Relaxed crystal structures

YHf15Ge16 (Cm), relaxed in r2SCAN:
{"group": "Cm", "cell": {"a": 14.015, "b": 7.848, "c": 10.71, "beta": 90.13}, "sites": [["Y", "2a", 0.0887, 0, 0.0664], ["Hf", "2a", 0.589, 0, 0.0682], ["Hf", "2a", 0.0886, 0, 0.5672], ["Hf", "2a", 0.5894, 0, 0.5673], ["Hf", "2a", 0.3372, 0, 0.184], ["Hf", "2a", 0.8405, 0, 0.1846], ["Hf", "2a", 0.3398, 0, 0.6818], ["Hf", "2a", 0.839, 0, 0.6815], ["Hf", "4b", 0.4099, 0.2496, 0.4335], ["Hf", "4b", 0.411, 0.2483, 0.9315], ["Hf", "4b", 0.1608, 0.2524, 0.3182], ["Hf", "4b", 0.1622, 0.2513, 0.8157], ["Ge", "2a", 0.0237, 0, 0.3311], ["Ge", "2a", 0.5229, 0, 0.3294], ["Ge", "2a", 0.023, 0, 0.8225], ["Ge", "2a", 0.5252, 0, 0.8286], ["Ge", "2a", 0.2731, 0, 0.4213], ["Ge", "2a", 0.7742, 0, 0.4221], ["Ge", "2a", 0.2752, 0, 0.9196], ["Ge", "2a", 0.7757, 0, 0.921], ["Ge", "4b", 0.4737, 0.2454, 0.1732], ["Ge", "4b", 0.4759, 0.2497, 0.6706], ["Ge", "4b", 0.2286, 0.255, 0.0784], ["Ge", "4b", 0.2257, 0.2493, 0.5781]]}

Hf15MoGe16 (Cm), relaxed in r2SCAN:
{"group": "Cm", "cell": {"a": 13.878, "b": 7.812, "c": 10.618, "beta": 89.87}, "sites": [["Mo", "2a", 0.0896, 0, 0.0728], ["Hf", "2a", 0.5882, 0, 0.0666], ["Hf", "2a", 0.0889, 0, 0.5668], ["Hf", "2a", 0.5885, 0, 0.5666], ["Hf", "2a", 0.3393, 0, 0.1818], ["Hf", "2a", 0.8375, 0, 0.1816], ["Hf", "2a", 0.339, 0, 0.6837], ["Hf", "2a", 0.8387, 0, 0.6859], ["Hf", "4b", 0.4117, 0.2515, 0.4312], ["Hf", "4b", 0.4091, 0.2494, 0.9325], ["Hf", "4b", 0.1615, 0.2498, 0.3178], ["Hf", "4b", 0.1601, 0.2499, 0.8175], ["Ge", "2a", 0.025, 0, 0.3249], ["Ge", "2a", 0.5242, 0, 0.3262], ["Ge", "2a", 0.0257, 0, 0.8391], ["Ge", "2a", 0.5233, 0, 0.8289], ["Ge", "2a", 0.2754, 0, 0.4217], ["Ge", "2a", 0.774, 0, 0.4217], ["Ge", "2a", 0.2724, 0, 0.923], ["Ge", "2a", 0.7723, 0, 0.9243], ["Ge", "4b", 0.4773, 0.2539, 0.17], ["Ge", "4b", 0.4759, 0.2513, 0.6719], ["Ge", "4b", 0.2223, 0.2455, 0.0778], ["Ge", "4b", 0.2263, 0.2504, 0.5784]]}

Hf15TaGe16 (Cm), relaxed in r2SCAN:
{"group": "Cm", "cell": {"a": 13.885, "b": 7.817, "c": 10.632, "beta": 89.9}, "sites": [["Ta", "2a", 0.0892, 0, 0.0684], ["Hf", "2a", 0.5886, 0, 0.0669], ["Hf", "2a", 0.0892, 0, 0.5673], ["Hf", "2a", 0.5887, 0, 0.5673], ["Hf", "2a", 0.3396, 0, 0.1822], ["Hf", "2a", 0.838, 0, 0.1821], ["Hf", "2a", 0.3387, 0, 0.6833], ["Hf", "2a", 0.8389, 0, 0.6842], ["Hf", "4b", 0.4116, 0.2505, 0.4322], ["Hf", "4b", 0.4107, 0.2506, 0.9333], ["Hf", "4b", 0.1612, 0.249, 0.3172], ["Hf", "4b", 0.1604, 0.2495, 0.8182], ["Ge", "2a", 0.0244, 0, 0.3269], ["Ge", "2a", 0.5248, 0, 0.3278], ["Ge", "2a", 0.0248, 0, 0.8321], ["Ge", "2a", 0.5235, 0, 0.8284], ["Ge", "2a", 0.2748, 0, 0.4218], ["Ge", "2a", 0.774, 0, 0.4217], ["Ge", "2a", 0.2736, 0, 0.9228], ["Ge", "2a", 0.7732, 0, 0.9226], ["Ge", "4b", 0.4769, 0.2525, 0.1712], ["Ge", "4b", 0.4758, 0.2502, 0.672], ["Ge", "4b", 0.2242, 0.2473, 0.0782], ["Ge", "4b", 0.2261, 0.2505, 0.5786]]}

Hf15NbGe16 (Cm), relaxed in r2SCAN:
{"group": "Cm", "cell": {"a": 13.902, "b": 7.81, "c": 10.64, "beta": 89.91}, "sites": [["Nb", "2a", 0.0892, 0, 0.0684], ["Hf", "2a", 0.5886, 0, 0.0668], ["Hf", "2a", 0.0892, 0, 0.567], ["Hf", "2a", 0.5888, 0, 0.5672], ["Hf", "2a", 0.3393, 0, 0.1826], ["Hf", "2a", 0.8383, 0, 0.1824], ["Hf", "2a", 0.3388, 0, 0.6836], ["Hf", "2a", 0.8388, 0, 0.6844], ["Hf", "4b", 0.4116, 0.2505, 0.4324], ["Hf", "4b", 0.4106, 0.2502, 0.9331], ["Hf", "4b", 0.1614, 0.2495, 0.3174], ["Hf", "4b", 0.1606, 0.2498, 0.8177], ["Ge", "2a", 0.0246, 0, 0.3267], ["Ge", "2a", 0.5246, 0, 0.3278], ["Ge", "2a", 0.0247, 0, 0.8318], ["Ge", "2a", 0.5236, 0, 0.8284], ["Ge", "2a", 0.2748, 0, 0.4219], ["Ge", "2a", 0.7742, 0, 0.4218], ["Ge", "2a", 0.2733, 0, 0.923], ["Ge", "2a", 0.7734, 0, 0.9228], ["Ge", "4b", 0.4768, 0.252, 0.1713], ["Ge", "4b", 0.4759, 0.2504, 0.672], ["Ge", "4b", 0.2244, 0.2479, 0.0781], ["Ge", "4b", 0.2261, 0.2504, 0.5785]]}

Hf15NbGe16 (Cm), relaxed in LDA:
{"group": "Cm", "cell": {"a": 13.675, "b": 7.695, "c": 10.486, "beta": 89.92}, "sites": [["Nb", "2a", 0.0892, 0, 0.0679], ["Hf", "2a", 0.5885, 0, 0.0666], ["Hf", "2a", 0.0891, 0, 0.5672], ["Hf", "2a", 0.5887, 0, 0.5672], ["Hf", "2a", 0.3391, 0, 0.1826], ["Hf", "2a", 0.8383, 0, 0.1823], ["Hf", "2a", 0.3386, 0, 0.6836], ["Hf", "2a", 0.8388, 0, 0.6842], ["Hf", "4b", 0.4117, 0.2504, 0.4325], ["Hf", "4b", 0.4108, 0.2502, 0.9331], ["Hf", "4b", 0.1615, 0.2495, 0.3174], ["Hf", "4b", 0.1607, 0.2498, 0.8178], ["Ge", "2a", 0.0244, 0, 0.3268], ["Ge", "2a", 0.5246, 0, 0.3278], ["Ge", "2a", 0.0245, 0, 0.8312], ["Ge", "2a", 0.5236, 0, 0.828], ["Ge", "2a", 0.2746, 0, 0.4222], ["Ge", "2a", 0.7742, 0, 0.4219], ["Ge", "2a", 0.2733, 0, 0.923], ["Ge", "2a", 0.7735, 0, 0.9227], ["Ge", "4b", 0.4769, 0.2518, 0.1715], ["Ge", "4b", 0.4759, 0.2504, 0.6721], ["Ge", "4b", 0.2245, 0.2481, 0.0782], ["Ge", "4b", 0.2261, 0.2504, 0.5785]]}

Hf15SnGe16 (Cm), relaxed in r2SCAN:
{"group": "Cm", "cell": {"a": 14.045, "b": 7.873, "c": 10.71, "beta": 90.11}, "sites": [["Sn", "2a", 0.0789, 0, 0.0532], ["Hf", "2a", 0.5902, 0, 0.0715], ["Hf", "2a", 0.0864, 0, 0.5665], ["Hf", "2a", 0.5888, 0, 0.5691], ["Hf", "2a", 0.3389, 0, 0.1837], ["Hf", "2a", 0.8408, 0, 0.1837], ["Hf", "2a", 0.3392, 0, 0.6805], ["Hf", "2a", 0.8369, 0, 0.6812], ["Hf", "4b", 0.4063, 0.2513, 0.4327], ["Hf", "4b", 0.4114, 0.2485, 0.9323], ["Hf", "4b", 0.1581, 0.2539, 0.3171], ["Hf", "4b", 0.1615, 0.2485, 0.8197], ["Ge", "2a", 0.0201, 0, 0.3344], ["Ge", "2a", 0.5199, 0, 0.333], ["Ge", "2a", 0.0189, 0, 0.814], ["Ge", "2a", 0.5267, 0, 0.831], ["Ge", "2a", 0.2711, 0, 0.4188], ["Ge", "2a", 0.7708, 0, 0.4212], ["Ge", "2a", 0.2798, 0, 0.9178], ["Ge", "2a", 0.776, 0, 0.9233], ["Ge", "4b", 0.476, 0.2443, 0.1754], ["Ge", "4b", 0.4737, 0.2478, 0.6686], ["Ge", "4b", 0.2274, 0.2514, 0.0764], ["Ge", "4b", 0.2234, 0.2483, 0.5798]]}

Hf15PtGe16 (Cm), relaxed in r2SCAN:
{"group": "Cm", "cell": {"a": 13.93, "b": 7.844, "c": 10.717, "beta": 90.42}, "sites": [["Pt", "2a", 0.1141, 0, 0.142], ["Hf", "2a", 0.5876, 0, 0.0661], ["Hf", "2a", 0.0891, 0, 0.5708], ["Hf", "2a", 0.5876, 0, 0.5653], ["Hf", "2a", 0.3348, 0, 0.1836], ["Hf", "2a", 0.8316, 0, 0.1845], ["Hf", "2a", 0.3416, 0, 0.6807], ["Hf", "2a", 0.8391, 0, 0.6842], ["Hf", "4b", 0.4094, 0.2475, 0.4314], ["Hf", "4b", 0.4107, 0.2472, 0.9308], ["Hf", "4b", 0.1604, 0.2578, 0.3188], ["Hf", "4b", 0.162, 0.2518, 0.8152], ["Ge", "2a", 0.0199, 0, 0.3402], ["Ge", "2a", 0.5204, 0, 0.3255], ["Ge", "2a", 0.0306, 0, 0.8517], ["Ge", "2a", 0.5257, 0, 0.8275], ["Ge", "2a", 0.2713, 0, 0.4227], ["Ge", "2a", 0.7744, 0, 0.4255], ["Ge", "2a", 0.2762, 0, 0.915], ["Ge", "2a", 0.7768, 0, 0.9235], ["Ge", "4b", 0.476, 0.257, 0.1701], ["Ge", "4b", 0.4768, 0.2544, 0.6717], ["Ge", "4b", 0.2204, 0.247, 0.0708], ["Ge", "4b", 0.2258, 0.2505, 0.579]]}
